Relaxed structures: Fm-3m Rb2O(100) on P-3m1 SnSe2(0001)

3 cells of Rb2O(100) on 5 of SnSe2(0001), with [001] along [1-100]; the film is strained by −1.0% and −4.7% in the plane and +0.9% along its normal. The learned potential PET-MAD placed the film on the substrate, for up to three pairs of terminations. DFT then relaxed up to 6 Å on each side of the interface, with the rest of the substrate held and the rest of the film rigid, and the same atoms of each slab alone.

The interface (18 O, 36 Rb, 40 Se and 20 Sn atoms), relaxed in r2SCAN+rVV10:
114
Lattice="0 6.6416 0 -9.5863 -3.3208 0 0 0 57.6" pbc="T T F"
Se -7.662 -2.209 6.526
Se -9.579 1.112 6.526
Se -5.744 1.112 6.526
Se -1.91 1.112 6.526
Se -3.827 4.433 6.526
Sn -9.578 -3.318 8.094
Sn -7.661 0.003 8.094
Sn -3.827 0.003 8.094
Sn -5.744 3.324 8.094
Sn -1.909 3.324 8.094
Se -9.581 -1.104 9.668
Se -5.747 -1.104 9.668
Se -7.664 2.217 9.668
Se -3.83 2.217 9.668
Se -1.912 5.537 9.668
Se -7.669 -2.214 12.701
Se -5.752 1.107 12.701
Se -1.917 1.107 12.701
Se -3.834 4.428 12.701
Se 0 4.428 12.701
Sn -7.669 0 14.276
Sn -3.834 0 14.276
Sn 0 0 14.276
Sn -5.752 3.321 14.276
Sn -1.917 3.321 14.276
Se -5.752 -1.107 15.852
Se -7.669 2.214 15.852
Se -3.834 2.214 15.852
Se 0 2.214 15.852
Se -1.917 5.535 15.852
Se -7.669 -2.214 18.921
Se -5.752 1.107 18.921
Se -1.917 1.107 18.921
Se -3.834 4.428 18.921
Se 0 4.428 18.921
Sn -7.669 0 20.497
Sn -3.834 0 20.497
Sn 0 0 20.497
Sn -5.752 3.321 20.497
Sn -1.917 3.321 20.497
Se -5.752 -1.107 22.072
Se -7.669 2.214 22.072
Se -3.834 2.214 22.072
Se 0 2.214 22.072
Se -1.917 5.535 22.072
Se -7.666 -2.217 25.102
Se -9.569 1.11 25.103
Se -5.752 1.101 25.091
Se -1.909 1.112 25.093
Se -3.834 4.428 25.083
Sn -3.834 -0.006 26.642
Sn -5.745 3.304 26.647
Sn -1.92 3.328 26.638
Sn -9.585 -3.32 26.656
Sn -7.661 -0.015 26.663
Se -5.749 -1.149 28.259
Se -7.649 2.187 28.273
Se -3.838 2.201 28.262
Se -0.015 2.224 28.272
Se -1.923 5.549 28.258
Rb -5.546 0.719 31.134
Rb -2.146 3.702 31.134
Rb -8.633 -2.775 31.151
O -7.056 -1.115 32.852
O -3.841 2.197 32.855
O -0.622 5.497 32.854
Rb -2.24 0.522 34.137
Rb -5.437 3.872 34.147
Rb -8.635 0.524 34.195
Rb -8.634 -2.799 34.515
Rb -5.432 0.535 34.506
Rb -2.247 3.855 34.509
O -3.837 -1.124 36.126
O -7.031 2.196 36.131
O -0.644 2.192 36.129
Rb -8.632 -2.786 37.766
Rb -8.632 0.535 37.766
Rb -5.436 0.535 37.766
Rb -2.241 0.535 37.766
Rb -5.436 3.856 37.766
Rb -2.241 3.856 37.766
O -7.034 -1.125 39.457
O -3.839 2.196 39.457
O -0.643 5.516 39.457
Rb -8.632 -2.786 41.149
Rb -8.632 0.535 41.149
Rb -5.436 0.535 41.149
Rb -2.241 0.535 41.149
Rb -5.436 3.856 41.149
Rb -2.241 3.856 41.149
O -3.839 -1.125 42.84
O -7.034 2.196 42.84
O -0.643 2.196 42.84
Rb -8.632 -2.786 44.531
Rb -8.632 0.535 44.531
Rb -5.436 0.535 44.531
Rb -2.241 0.535 44.531
Rb -5.436 3.856 44.531
Rb -2.241 3.856 44.531
O -7.037 -1.123 46.193
O -3.841 2.198 46.193
O -0.646 5.519 46.193
Rb -8.636 0.539 47.743
Rb -2.245 0.539 47.743
Rb -5.441 3.859 47.743
Rb -8.639 -2.785 48.193
Rb -5.443 0.536 48.193
Rb -2.248 3.857 48.193
O -3.847 -1.125 49.603
O -7.042 2.196 49.603
O -0.651 2.196 49.603
Rb -8.632 0.541 51.094
Rb -2.241 0.541 51.094
Rb -5.437 3.862 51.094

The strained slab of Fm-3m Rb2O(100) alone (18 O and 36 Rb atoms), relaxed in r2SCAN+rVV10:
54
Lattice="0 6.6416 0 -9.5863 -3.3208 0 0 0 33.6" pbc="T T F"
Rb -8.625 -2.764 6.887
Rb -5.432 0.558 6.888
Rb -2.236 3.878 6.887
O -7.014 -1.119 8.326
O -3.818 2.202 8.326
O -0.622 5.523 8.324
Rb -8.613 0.54 9.758
Rb -2.221 0.539 9.757
Rb -5.418 3.86 9.758
Rb -8.611 -2.781 10.201
Rb -5.415 0.541 10.201
Rb -2.222 3.858 10.199
O -3.819 -1.123 11.729
O -7.015 2.199 11.73
O -0.624 2.199 11.729
Rb -8.612 -2.784 13.417
Rb -8.612 0.537 13.417
Rb -5.417 0.537 13.417
Rb -2.222 0.537 13.417
Rb -5.417 3.858 13.417
Rb -2.222 3.858 13.417
O -7.015 -1.123 15.109
O -3.819 2.198 15.109
O -0.624 5.519 15.109
Rb -8.612 -2.784 16.8
Rb -8.612 0.537 16.8
Rb -5.417 0.537 16.8
Rb -2.222 0.537 16.8
Rb -5.417 3.858 16.8
Rb -2.222 3.858 16.8
O -3.819 -1.123 18.491
O -7.015 2.198 18.491
O -0.624 2.198 18.491
Rb -8.612 -2.784 20.183
Rb -8.612 0.537 20.183
Rb -5.417 0.537 20.183
Rb -2.222 0.537 20.183
Rb -5.417 3.858 20.183
Rb -2.222 3.858 20.183
O -7.017 -1.121 21.845
O -3.822 2.2 21.845
O -0.626 5.521 21.845
Rb -8.617 0.541 23.395
Rb -2.226 0.541 23.395
Rb -5.421 3.861 23.395
Rb -8.619 -2.783 23.844
Rb -5.424 0.538 23.844
Rb -2.228 3.859 23.844
O -3.827 -1.123 25.255
O -7.023 2.198 25.255
O -0.632 2.198 25.255
Rb -8.613 0.543 26.745
Rb -2.222 0.543 26.745
Rb -5.418 3.864 26.745
